Relaxed structures: Al0.25Ga0.75As/In0.1875Ga0.8125P on In0.1875Ga0.8125P(001)

Each layer is strained to the substrate's lattice, and an alloy is one quasirandom cell.

Bulk Al0.25Ga0.75As, strained in its (001) plane (4 Al, 16 As and 12 Ga atoms), relaxed in r2SCAN+rVV10:
32
Lattice="7.805 0 0 0 7.805 0 0 0 11.5538" pbc="T T T"
Al 0 0.001 0.721
Ga 3.908 -0.001 0.723
Ga 3.906 3.903 0.721
Ga 7.802 3.904 0.717
As 1.95 0 2.164
As 1.951 3.902 2.163
As 5.854 3.903 2.169
As 5.858 7.804 2.171
Al 1.953 1.951 3.607
Ga 5.851 1.951 3.618
Al 1.953 5.854 3.606
Ga 5.851 5.853 3.617
As 0.003 1.951 5.057
As 3.899 1.952 5.059
As 0.002 5.854 5.054
As 3.899 5.853 5.057
Ga 3.907 3.905 6.501
Ga 7.8 3.905 6.5
Ga 3.907 7.803 6.501
Ga 7.8 7.803 6.501
As 1.951 0.002 7.941
As 5.854 0 7.948
As 1.952 3.9 7.939
As 5.853 3.902 7.945
Al 1.95 1.953 9.386
Ga 5.853 1.953 9.389
Ga 1.952 5.851 9.381
Ga 5.854 5.851 9.386
As 0.001 1.949 10.83
As 3.9 1.951 10.832
As -0.001 5.857 10.828
As 3.903 5.853 10.83

A superlattice of the two layers (7 Al, 24 As, 37 Ga, 4 In and 24 P atoms), relaxed in r2SCAN:
96
Lattice="7.805 0 0 0 7.805 0 0 0 33.9008" pbc="T T T"
Al 0.002 0 0.677
Ga 3.908 0 0.685
Ga 3.903 3.902 0.723
Ga 7.802 3.903 0.692
As 1.949 0 2.129
As 5.861 0.001 2.133
As 1.943 3.902 2.15
As 5.86 3.902 2.154
Al 1.951 1.946 3.582
Ga 5.854 1.946 3.592
Al 1.951 5.859 3.58
Ga 5.854 5.859 3.589
As 0.004 1.948 5.034
As 3.899 1.951 5.033
As 0.003 5.857 5.031
As 3.9 5.855 5.029
Ga 3.908 3.905 6.478
Ga 7.801 3.905 6.477
Ga 3.907 7.803 6.479
Ga 7.8 7.803 6.479
As 1.949 0.004 7.919
As 5.855 0 7.924
As 1.953 3.9 7.921
As 5.854 3.902 7.927
Ga 5.855 1.949 9.372
Al 1.947 1.95 9.367
Ga 1.949 5.856 9.363
Ga 5.856 5.855 9.369
As 0.002 1.946 10.82
As 3.9 1.939 10.809
As 0 5.861 10.818
As 3.903 5.865 10.807
Ga 3.905 3.903 12.228
Al 0 0.001 12.275
Ga 7.801 3.905 12.261
Ga 3.91 7.804 12.277
As 1.949 0 13.725
As 1.97 3.903 13.684
As 5.833 3.904 13.69
As 5.86 7.803 13.733
Al 1.965 1.97 15.149
Al 1.965 5.835 15.149
Ga 5.833 1.971 15.161
Ga 5.833 5.834 15.163
As 0.002 2.044 16.561
As 3.895 1.951 16.627
As 0.003 5.76 16.562
As 3.895 5.854 16.627
Ga 3.908 0 18.081
In 7.804 0 18.116
Ga 3.905 3.902 18.074
Ga 7.801 3.902 18.116
P 2.071 0 19.532
P 5.737 0 19.536
P 1.979 3.902 19.45
P 5.825 3.902 19.454
Ga 2.01 1.968 20.835
Ga 5.797 1.968 20.837
Ga 2.01 5.837 20.834
Ga 5.797 5.837 20.837
P 0.001 1.952 22.064
P 0.001 5.853 22.064
P 3.903 1.964 22.277
P 3.903 5.841 22.277
In 0 0 23.628
Ga 3.903 0 23.644
In 0.001 3.902 23.629
Ga 3.903 3.902 23.637
P 2.045 0 25.1
P 5.76 0 25.1
P 2.059 3.903 25.076
P 5.746 3.903 25.076
Ga 2.007 1.968 26.425
Ga 5.798 1.968 26.425
Ga 2.007 5.838 26.425
Ga 5.798 5.838 26.425
P 0 2.041 27.683
P 0 5.764 27.683
P 3.902 1.949 27.846
P 3.902 5.856 27.846
In 0 0 29.143
Ga 0 3.903 29.128
Ga 3.902 0 29.199
Ga 3.902 3.903 29.186
P 1.94 3.903 30.516
P 5.865 3.903 30.514
P 2.032 0 30.613
P 5.772 0 30.611
Ga 1.963 1.975 31.904
Ga 5.841 1.975 31.902
Ga 1.963 5.83 31.904
Ga 5.841 5.83 31.902
P 7.804 1.957 33.238
P 7.803 5.848 33.238
P 3.904 1.975 33.264
P 3.904 5.83 33.265
